Relaxed structures from a DFT study of a Ge dangling bond (backed by three Ge) near the interface of Al2O3 on Ge(001)

They can include metastable forms and reference structures, such as a clean host or a free molecule. Learned potentials proposed many of the starting structures, and made any amorphous part.

A periodic cell (Al52Ge96H3O90, charge -1), relaxed in r2SCAN:
241
Lattice="11.3521 0 0 0 11.3521 0 0.9681 0.4424 29.8057" pbc="T T T"
O 8.528 8.747 0.073
Ge 5.03 10.57 0.426
Ge 2.069 1.957 0.519
Ge 4.405 4.231 0.477
Ge 7.487 1.422 0.686
Ge 10.605 4.878 0.738
Ge 1.086 6.542 0.81
Ge 7.468 7.444 0.826
Ge 9.885 9.707 0.871
Ge 3.365 0.32 1.892
Ge 5.985 2.937 1.915
Ge 0.311 3.034 1.922
Ge 3.089 5.741 1.956
Ge 5.844 8.798 1.981
Ge 8.858 5.856 2.102
Ge 0.249 8.473 2.072
Ge 8.786 0.066 2.188
Ge 1.767 10.122 3.223
Ge 4.48 7.254 3.338
Ge 10.298 1.553 3.391
Ge 7.351 4.41 3.371
Ge 4.648 1.595 3.503
Ge 1.774 4.306 3.468
Ge 7.35 10 3.543
Ge 10.2 7.231 3.626
Ge 0.376 0.134 4.784
Ge 8.815 2.975 4.784
Ge 5.947 5.853 4.787
Ge 3.097 8.683 4.768
Ge 5.997 0.129 4.912
Ge 3.175 2.945 4.912
Ge 0.329 5.746 4.876
Ge 8.784 8.647 4.981
Ge 1.713 7.243 6.245
Ge 1.748 1.518 6.297
Ge 7.435 1.562 6.276
Ge 4.575 4.425 6.265
Ge 10.231 4.358 6.262
Ge 7.357 7.198 6.314
Ge 4.534 10.051 6.251
Ge 10.268 10.105 6.261
Ge 8.854 0.155 7.7
Ge 0.292 2.947 7.684
Ge 5.994 2.984 7.674
Ge 3.144 5.832 7.674
Ge 8.817 5.777 7.686
Ge 0.291 8.643 7.677
Ge 5.948 8.652 7.694
Ge 3.157 11.452 7.705
Ge 4.584 1.542 9.109
Ge 10.253 1.555 9.141
Ge 1.722 4.389 9.094
Ge 7.421 4.364 9.11
Ge 4.548 7.233 9.111
Ge 10.221 7.216 9.115
Ge 1.716 10.047 9.092
Ge 7.399 10.074 9.101
Ge 3.115 2.929 10.514
Ge 5.996 5.805 10.474
Ge 11.658 5.8 10.541
Ge 3.114 8.64 10.508
Ge 8.797 8.641 10.532
Ge 11.688 11.478 10.513
Ge 6.023 0.157 10.558
Ge 8.809 2.947 10.552
Ge 4.586 4.364 11.847
Ge 4.525 10.07 11.889
Ge 10.228 10.11 11.899
Ge 1.719 1.508 12.009
Ge 7.444 1.551 12.049
Ge 10.262 4.332 11.954
Ge 7.361 7.203 11.95
Ge 1.709 7.26 11.969
Ge 3.181 5.761 13.249
Ge 8.825 5.761 13.319
Ge 5.903 8.666 13.307
Ge 11.626 8.749 13.347
Ge 11.566 2.838 13.448
Ge 5.937 3.003 13.37
Ge 3.182 11.444 13.42
Ge 8.939 11.49 13.451
Ge 1.815 4.287 14.631
Ge 4.491 7.193 14.735
Ge 10.185 7.295 14.677
Ge 7.273 10.157 14.656
Ge 4.742 1.391 14.839
Ge 7.495 4.292 14.804
Ge 1.649 10.148 14.9
Ge 10.119 1.64 15.156
Ge 11.764 5.862 15.811
Ge 6.274 6.039 15.97
Ge 8.531 8.594 15.986
Ge 3.132 2.757 16.09
Ge 2.781 8.345 16.123
Ge 6.33 0.296 16.417
Ge 7.852 2.37 16.375
Ge 0.565 0.431 16.549
O 7.455 7.244 16.668
O 1.49 7.049 16.811
H 11.048 5.178 16.991
O 1.773 1.897 17.083
O 6.344 3.158 17.382
O 9.104 9.477 17.362
O 3.571 9.103 17.456
O 3.561 3.558 17.637
O 5.761 5.855 17.704
O 8.693 2.35 18.056
O 11.717 10.986 18.073
O 6.469 9.164 18.187
Al 5.227 4.234 18.379
Al 1.841 3.136 18.546
Al 6.6 7.348 18.508
Al 0.979 6.755 18.564
Al 4.773 9.175 18.669
O 1.665 5.085 18.811
Al 7.038 2.43 18.968
O 11.408 3.051 18.969
Al 8.35 9.37 18.965
O 5.768 1.285 19.201
O 1.266 8.312 19.195
O 10.74 6.207 19.321
O 8.128 7.578 19.382
Al 11.695 9.77 19.365
Al 9.853 2.224 19.508
O 5.059 7.679 19.562
O 6.605 3.967 19.734
O 4.352 4.775 19.822
O 10.059 9.161 19.826
O 4.446 10.394 19.91
Al 11.199 4.575 20.011
O 7.705 10.653 20.03
O 2.483 3.004 20.213
Al 6.019 11.291 20.184
O 8.088 1.887 20.343
Al 2.693 4.92 20.322
Al 9.773 7.432 20.311
O 10.251 0.699 20.54
O 9.761 3.739 20.665
O 1.35 10.694 20.687
Al 5.61 4.427 21.124
O 2.948 6.569 21.078
Al 3.089 10.473 21.071
Al 4.517 7.49 21.243
Al 8.534 0.318 21.33
O 1.048 4.96 21.282
Al 11.607 0.439 21.635
Al 8.398 3.124 21.588
O 5.639 6.121 21.7
O 11.159 7.38 21.714
O 8.767 6.967 21.808
Al 2.714 2.385 21.858
Al 1.386 6.611 21.914
O 3.439 0.649 22.006
O 3.508 8.988 21.991
O 6.255 11.516 21.97
O 4.566 3.29 22.055
O 6.241 8.507 22.106
O 0.957 1.889 22.317
O 7.262 4.213 22.343
Al 7.065 6.971 22.273
O 8.809 1.674 22.564
O 8.492 10.341 22.666
Al 4.904 0.601 23.043
Al 10.03 7.099 23.045
Al 6.755 9.87 23.094
O 11.26 10.886 23.145
O 2.571 3.245 23.487
O 1.711 6.703 23.579
Al 3.851 9.065 23.745
Al 4.293 3.455 23.801
O 7.388 6.436 23.949
O 5.106 10.379 23.856
Al 0.892 2.687 24.039
Al 9.747 10.247 23.959
Al 7.11 4.579 24.097
O 10.376 5.781 24.226
O 9.993 8.452 24.171
O 4.827 1.824 24.304
Al 8.86 1.83 24.273
O 10.289 2.888 24.429
O 4.432 7.6 24.386
O 5.301 4.767 24.52
Al 1.041 10.906 24.545
O 7.369 2.752 24.579
O 2.582 10.01 24.629
Al 12.126 5.918 24.715
O 7.136 9.118 24.83
O 1.313 1.226 25.045
O 9.022 11.565 24.993
O 0.87 4.233 25.175
Al 9.932 4.396 25.389
Al 4.902 6.338 25.43
Al 7.643 7.467 25.365
O 11.218 10.059 25.579
O 8.154 4.707 25.674
Al 10.718 8.252 25.933
Al 5.171 1.465 26.046
O 12.016 6.971 26.136
O 6.575 11.727 26.18
Al 7.3 3.235 26.334
Al 6.419 9.969 26.268
O 3.72 0.57 26.446
O 9.045 7.633 26.406
Al 3.241 10.135 26.354
O 6.342 6.878 26.464
O 2.763 3.086 26.649
Al 2.121 1.431 26.749
O 3.772 5.87 26.711
Al 8.392 11.673 26.734
O 5.648 2.976 26.817
O 8.501 2.141 26.935
O 4.876 9.592 26.949
Al 0.912 3.83 26.952
O 10.45 4.047 27.046
O 2.753 8.498 26.958
O 1.695 10.964 27.222
Al 2.144 6.823 27.265
O 7.914 9.954 27.323
Al 11.267 10.564 27.432
O 11.937 2.158 27.484
Al 3.47 4.337 27.604
O 9.985 11.735 27.573
O 10.714 8.898 27.652
Al 10.141 2.267 27.768
O 1.779 5.078 27.859
Al 8.984 8.659 27.945
Al 6.401 6.816 28.272
Al 3.884 8.606 28.425
O 6.249 5.18 28.866
O 8.006 7.449 28.896
H 5.555 10.525 28.878
O 2.614 1.355 28.987
O 2.555 7.315 28.968
Al 2.138 11.034 28.992
O 5.253 7.783 29.059
H 10.993 5.048 29.17
O 11.774 10.787 29.299
O 9.625 2.59 29.437
O 3.963 3.768 29.357
O 3.301 9.912 29.447
O 7.331 0.741 29.664

A periodic cell (Al52Ge96H3O90, charge +1), relaxed in r2SCAN:
241
Lattice="11.3521 0 0 0 11.3521 0 0.9681 0.4424 29.8057" pbc="T T T"
O 8.51 8.777 0.085
Ge 5.002 10.58 0.438
Ge 2.065 1.971 0.523
Ge 4.393 4.244 0.477
Ge 7.479 1.423 0.701
Ge 10.583 4.889 0.73
Ge 1.065 6.551 0.811
Ge 7.451 7.469 0.823
Ge 9.872 9.733 0.869
Ge 3.346 0.335 1.908
Ge 5.973 2.95 1.918
Ge 0.29 3.046 1.915
Ge 3.069 5.75 1.955
Ge 5.82 8.81 1.988
Ge 8.838 5.874 2.098
Ge 0.231 8.487 2.068
Ge 8.765 0.071 2.211
Ge 1.744 10.136 3.223
Ge 4.454 7.265 3.339
Ge 10.278 1.57 3.393
Ge 7.332 4.428 3.373
Ge 4.634 1.612 3.511
Ge 1.748 4.32 3.468
Ge 10.178 7.249 3.623
Ge 7.321 10.012 3.558
Ge 0.354 0.149 4.785
Ge 8.793 2.992 4.787
Ge 5.922 5.868 4.788
Ge 3.069 8.696 4.768
Ge 5.971 0.145 4.931
Ge 3.15 2.96 4.912
Ge 0.302 5.761 4.877
Ge 8.76 8.657 4.986
Ge 1.685 7.259 6.249
Ge 1.724 1.533 6.298
Ge 7.412 1.587 6.289
Ge 4.545 4.444 6.265
Ge 10.205 4.373 6.268
Ge 7.328 7.213 6.317
Ge 4.497 10.062 6.258
Ge 10.243 10.122 6.261
Ge 8.834 0.171 7.704
Ge 0.271 2.963 7.686
Ge 5.963 3.014 7.68
Ge 8.784 5.789 7.687
Ge 3.118 5.85 7.678
Ge 0.261 8.66 7.681
Ge 5.913 8.664 7.695
Ge 3.12 11.464 7.713
Ge 4.559 1.555 9.1
Ge 10.229 1.577 9.146
Ge 1.699 4.404 9.098
Ge 7.378 4.403 9.126
Ge 4.515 7.25 9.124
Ge 10.187 7.226 9.109
Ge 1.676 10.064 9.109
Ge 7.365 10.09 9.09
Ge 3.105 2.943 10.51
Ge 8.775 2.976 10.542
Ge 5.961 5.845 10.516
Ge 11.629 5.817 10.534
Ge 8.739 8.638 10.517
Ge 3.083 8.659 10.521
Ge 11.646 11.494 10.538
Ge 6.002 0.18 10.55
Ge 4.559 4.373 11.868
Ge 10.199 4.377 11.941
Ge 4.514 10.097 11.885
Ge 10.152 10.1 11.881
Ge 1.716 1.528 12.001
Ge 7.412 1.591 12.043
Ge 1.668 7.275 11.967
Ge 7.316 7.259 12.006
Ge 3.14 5.771 13.247
Ge 11.555 8.755 13.323
Ge 11.558 2.891 13.381
Ge 5.947 3.05 13.408
Ge 8.778 5.794 13.352
Ge 5.846 8.735 13.386
Ge 3.193 11.46 13.418
Ge 8.845 11.464 13.432
Ge 1.708 4.35 14.618
Ge 4.469 7.167 14.742
Ge 10.145 7.315 14.705
Ge 1.656 10.101 14.81
Ge 7.248 10.189 14.819
Ge 4.657 1.519 14.873
Ge 7.489 4.335 14.882
Ge 10.333 1.423 14.996
Ge 11.657 5.856 15.879
Ge 2.969 2.799 16.036
Ge 6.277 6.105 16.039
Ge 2.664 8.259 16.049
Ge 8.552 8.627 16.068
Ge 8.482 2.456 16.173
Ge 6.574 0.8 16.254
Ge 0.706 0.306 16.552
O 1.388 7.042 16.848
O 7.392 7.363 16.756
H 10.96 5.12 17.031
O 1.748 1.843 17.081
O 3.306 9.138 17.376
O 9.076 9.596 17.409
O 6.138 3.277 17.556
O 3.405 3.631 17.556
O 5.66 5.983 17.732
O 8.812 2.559 17.945
O 11.827 10.806 18.024
O 6.403 0.766 18.104
O 6.057 9.272 18.109
Al 4.972 4.354 18.219
Al 1.832 3.185 18.598
Al 6.543 7.525 18.563
Al 1.079 6.726 18.659
Al 4.349 9.021 18.696
Al 7.131 2.452 18.771
O 1.821 5.123 18.852
O 11.438 3.104 18.976
Al 8.773 9.359 19.104
Al 6.187 10.716 19.162
O 1.515 8.253 19.304
O 10.81 6.179 19.359
O 8.142 7.698 19.358
Al 11.947 9.733 19.435
Al 9.908 2.155 19.537
O 4.98 7.69 19.624
O 4.426 10.497 19.711
O 4.475 4.707 19.824
O 10.324 9.051 19.874
O 7.724 10.47 19.963
O 8.123 1.64 20.079
O 6.82 3.624 20.097
Al 11.154 4.526 20.104
O 2.555 2.984 20.213
O 10.438 0.692 20.4
Al 2.794 4.877 20.393
Al 9.904 7.357 20.414
O 9.68 3.678 20.609
O 1.49 10.711 20.699
Al 3.237 10.571 21.077
Al 5.675 4.403 21.201
O 3.037 6.487 21.207
Al 8.136 3.129 21.335
O 1.08 4.899 21.294
Al 4.579 7.505 21.373
Al 8.124 11.638 21.397
Al 11.643 0.436 21.609
O 5.713 6.118 21.653
O 8.804 6.948 21.8
O 11.206 7.281 21.785
Al 2.739 2.397 21.904
O 3.556 0.715 21.995
Al 1.443 6.515 22.002
O 3.582 9.044 21.955
O 4.513 3.375 22.085
O 6.242 8.469 22.126
O 6.399 11.515 22.057
O 0.998 1.874 22.318
Al 7.108 6.945 22.303
O 8.626 1.726 22.407
O 7.27 4.256 22.414
O 8.503 10.27 22.625
Al 5.018 0.634 23.04
Al 10.024 7.061 23.105
Al 6.746 9.863 23.107
O 11.275 10.873 23.112
O 2.555 3.254 23.529
O 1.752 6.626 23.658
Al 3.853 9.102 23.742
Al 4.275 3.49 23.849
Al 9.749 10.247 23.919
O 5.101 10.394 23.852
Al 0.873 2.674 24.048
O 7.443 6.455 23.974
Al 8.816 1.853 24.122
Al 7.128 4.585 24.146
O 9.998 8.449 24.172
O 4.843 1.857 24.296
O 10.374 5.759 24.265
O 4.437 7.603 24.318
O 10.27 2.865 24.361
O 5.306 4.801 24.535
Al 1.031 10.901 24.532
O 7.369 2.751 24.607
O 2.571 10.005 24.625
Al 12.111 5.891 24.78
O 7.122 9.134 24.837
O 9.006 11.605 24.906
O 1.293 1.216 25.05
O 0.823 4.199 25.209
Al 9.933 4.342 25.395
Al 4.885 6.37 25.422
Al 7.639 7.495 25.387
O 11.211 10.062 25.57
O 8.16 4.697 25.709
Al 10.714 8.262 25.948
Al 5.16 1.482 26.038
O 6.567 0.395 26.152
O 12.002 6.973 26.172
Al 6.411 9.995 26.273
O 3.713 0.574 26.427
Al 7.295 3.226 26.362
O 9.04 7.659 26.42
Al 3.236 10.139 26.355
O 6.322 6.909 26.466
O 2.76 3.081 26.641
Al 2.116 1.426 26.737
O 3.761 5.878 26.701
Al 8.395 11.703 26.673
O 5.619 3.001 26.818
O 8.46 2.139 27.022
Al 0.91 3.809 26.986
O 2.764 8.494 26.958
O 4.872 9.61 26.966
O 10.44 4.002 27.062
O 1.7 10.958 27.23
Al 2.144 6.82 27.276
O 7.914 9.991 27.308
Al 11.269 10.576 27.418
O 11.951 2.139 27.521
O 9.99 11.743 27.514
Al 3.49 4.327 27.584
O 10.711 8.919 27.664
Al 10.135 2.249 27.786
O 1.788 5.067 27.87
Al 8.975 8.697 27.944
Al 6.386 6.838 28.275
Al 3.873 8.619 28.438
O 6.244 5.2 28.878
O 7.989 7.487 28.899
H 5.53 10.538 28.888
O 2.638 1.353 29.005
O 2.538 7.326 28.976
Al 2.128 11.043 29
O 5.237 7.792 29.081
H 10.966 5.055 29.164
O 11.756 10.824 29.305
O 3.964 3.772 29.366
O 9.661 2.55 29.48
O 3.278 9.912 29.474
O 7.308 0.747 29.704

A periodic cell (Al52Ge96H3O90, charge +1), relaxed in r2SCAN:
241
Lattice="11.3521 0 0 0 11.3521 0 0.9681 0.4424 29.8057" pbc="T T T"
O 8.533 8.751 0.093
Ge 2.071 1.969 0.519
Ge 4.393 4.228 0.492
Ge 5.011 10.581 0.459
Ge 7.49 1.417 0.712
Ge 10.582 4.882 0.74
Ge 1.067 6.542 0.815
Ge 7.456 7.46 0.848
Ge 9.891 9.726 0.874
Ge 3.347 0.335 1.92
Ge 5.976 2.936 1.933
Ge 0.29 3.035 1.919
Ge 3.069 5.741 1.964
Ge 5.824 8.807 2.007
Ge 8.84 5.862 2.116
Ge 0.239 8.476 2.081
Ge 8.772 0.059 2.22
Ge 1.746 10.13 3.238
Ge 10.28 1.56 3.405
Ge 7.33 4.418 3.39
Ge 4.454 7.257 3.35
Ge 4.634 1.604 3.529
Ge 1.745 4.31 3.476
Ge 10.179 7.241 3.637
Ge 7.326 10.006 3.574
Ge 0.352 0.14 4.8
Ge 8.791 2.979 4.801
Ge 5.918 5.859 4.803
Ge 3.069 8.686 4.782
Ge 5.969 0.134 4.949
Ge 3.146 2.953 4.926
Ge 0.3 5.75 4.891
Ge 8.759 8.646 5.001
Ge 1.718 1.525 6.313
Ge 7.407 1.578 6.307
Ge 4.538 4.436 6.28
Ge 10.199 4.363 6.283
Ge 1.681 7.249 6.264
Ge 7.322 7.205 6.333
Ge 4.492 10.05 6.277
Ge 10.238 10.113 6.277
Ge 8.825 0.157 7.723
Ge 0.263 2.951 7.704
Ge 5.953 3.003 7.696
Ge 3.11 5.84 7.696
Ge 8.775 5.778 7.702
Ge 0.255 8.65 7.696
Ge 5.907 8.651 7.717
Ge 3.111 11.453 7.729
Ge 4.549 1.542 9.116
Ge 1.689 4.393 9.115
Ge 7.367 4.393 9.142
Ge 4.506 7.237 9.147
Ge 10.177 7.217 9.123
Ge 1.664 10.055 9.129
Ge 7.354 10.082 9.115
Ge 10.22 1.563 9.165
Ge 3.09 2.925 10.526
Ge 5.949 5.829 10.541
Ge 11.615 5.808 10.548
Ge 8.73 8.626 10.536
Ge 3.074 8.653 10.54
Ge 5.985 0.17 10.576
Ge 8.757 2.959 10.554
Ge 11.631 11.48 10.565
Ge 4.547 4.344 11.889
Ge 10.184 4.359 11.944
Ge 4.498 10.089 11.917
Ge 10.132 10.088 11.914
Ge 1.707 1.511 12.027
Ge 1.653 7.269 11.979
Ge 7.305 7.25 12.024
Ge 7.393 1.585 12.068
Ge 3.124 5.755 13.244
Ge 11.545 8.745 13.35
Ge 11.535 2.878 13.389
Ge 8.76 5.766 13.354
Ge 5.838 8.729 13.412
Ge 5.925 3.028 13.451
Ge 3.181 11.45 13.464
Ge 8.813 11.456 13.462
Ge 1.689 4.341 14.613
Ge 4.453 7.146 14.735
Ge 10.126 7.283 14.698
Ge 4.657 1.487 14.942
Ge 7.465 4.334 14.905
Ge 1.637 10.09 14.856
Ge 7.215 10.197 14.871
Ge 10.296 1.426 15.009
Ge 11.654 5.85 15.882
Ge 2.947 2.798 16.035
Ge 8.548 8.611 16.046
Ge 6.254 6.117 16.066
Ge 2.687 8.252 16.064
Ge 8.438 2.444 16.189
Ge 6.534 0.762 16.417
Ge 0.662 0.319 16.571
O 1.4 7.028 16.847
O 7.327 7.422 16.773
H 10.96 5.116 17.039
O 1.714 1.857 17.086
O 3.434 9.116 17.342
O 9.179 9.529 17.369
O 6.109 3.312 17.555
O 3.366 3.65 17.55
O 5.632 6.004 17.748
O 8.801 2.637 17.935
O 11.776 10.89 18.085
Al 4.929 4.381 18.201
O 6.367 0.821 18.259
O 6.187 9.406 18.323
Al 1.804 3.167 18.593
Al 6.552 7.593 18.596
Al 1.057 6.737 18.651
Al 4.459 9.134 18.686
Al 7.115 2.512 18.777
O 1.75 5.105 18.862
O 11.417 3.079 19.011
Al 8.765 9.359 19.05
O 1.493 8.276 19.255
O 10.798 6.193 19.368
O 8.166 7.684 19.366
Al 11.906 9.726 19.424
Al 9.889 2.198 19.569
O 4.967 7.721 19.604
Al 6.18 10.921 19.605
O 4.323 10.537 19.731
O 4.416 4.703 19.809
O 10.305 9.047 19.871
O 7.893 10.527 19.959
O 8.164 1.756 20.054
O 6.809 3.694 20.102
Al 11.157 4.547 20.106
O 2.519 2.981 20.217
Al 2.738 4.875 20.386
Al 9.863 7.363 20.403
O 10.302 0.719 20.55
O 9.687 3.729 20.651
O 1.408 10.7 20.716
Al 3.153 10.547 21.065
Al 5.604 4.4 21.162
O 2.988 6.501 21.162
Al 8.225 0.357 21.299
Al 8.117 3.201 21.336
O 1.063 4.899 21.322
Al 4.535 7.491 21.32
O 6.246 0.385 21.36
Al 11.61 0.433 21.64
O 5.619 6.09 21.661
O 8.799 6.907 21.809
O 11.195 7.308 21.799
Al 2.71 2.375 21.897
O 3.576 9.029 21.942
O 3.489 0.695 21.969
Al 1.423 6.527 22.005
O 4.523 3.316 22.057
O 6.307 8.373 22.125
O 0.973 1.874 22.33
Al 7.097 6.787 22.292
O 8.48 1.765 22.428
O 7.288 4.36 22.425
Al 5.114 0.695 22.737
O 8.371 10.38 22.694
Al 10.012 7.073 23.108
O 11.257 10.867 23.135
Al 6.825 9.62 23.227
O 2.577 3.22 23.533
O 5.269 10.456 23.579
O 1.779 6.609 23.655
Al 3.938 9.172 23.693
Al 4.305 3.444 23.825
Al 9.726 10.275 23.929
O 7.428 6.442 24.005
Al 8.808 1.866 24.125
Al 0.878 2.671 24.051
O 4.947 1.796 24.158
Al 7.123 4.584 24.175
O 9.945 8.476 24.173
O 10.262 2.874 24.345
O 10.376 5.784 24.281
O 4.492 7.698 24.367
O 5.288 4.8 24.519
Al 1.062 10.897 24.53
O 7.381 2.776 24.629
O 2.652 10.05 24.595
Al 12.122 5.893 24.775
O 7.12 9.06 24.931
O 9.043 11.629 24.928
O 1.29 1.213 25.055
O 0.819 4.197 25.199
Al 9.942 4.346 25.396
Al 4.882 6.386 25.414
Al 7.664 7.411 25.451
O 11.267 10.038 25.579
O 8.167 4.712 25.74
Al 5.213 1.442 25.926
Al 10.726 8.266 25.957
O 6.606 11.704 26.136
O 12.013 6.979 26.163
O 3.743 0.584 26.363
Al 7.306 3.228 26.389
Al 6.455 9.968 26.364
Al 3.261 10.143 26.352
O 6.322 6.865 26.5
O 9.07 7.637 26.459
O 2.758 3.094 26.632
Al 2.147 1.429 26.733
O 3.753 5.888 26.689
Al 8.422 11.704 26.689
O 5.62 2.958 26.754
O 8.467 2.134 27.046
Al 0.92 3.804 26.981
O 2.773 8.504 26.959
O 4.886 9.619 26.988
O 10.45 3.991 27.059
O 1.74 10.965 27.234
Al 2.146 6.83 27.271
O 7.959 9.987 27.356
Al 11.305 10.575 27.421
O 11.973 2.138 27.531
O 10.024 11.742 27.512
Al 3.48 4.339 27.581
O 10.738 8.921 27.673
Al 10.157 2.245 27.797
O 1.784 5.075 27.863
Al 9.012 8.681 27.988
Al 6.389 6.816 28.305
Al 3.869 8.613 28.451
O 6.253 5.176 28.894
O 7.992 7.476 28.921
H 5.539 10.532 28.912
O 2.676 1.349 28.992
O 2.53 7.329 28.976
Al 2.151 11.044 29.009
O 5.233 7.778 29.087
H 10.966 5.051 29.173
O 11.778 10.821 29.31
O 3.963 3.776 29.36
O 9.677 2.54 29.491
O 3.289 9.906 29.492
O 7.319 0.741 29.714
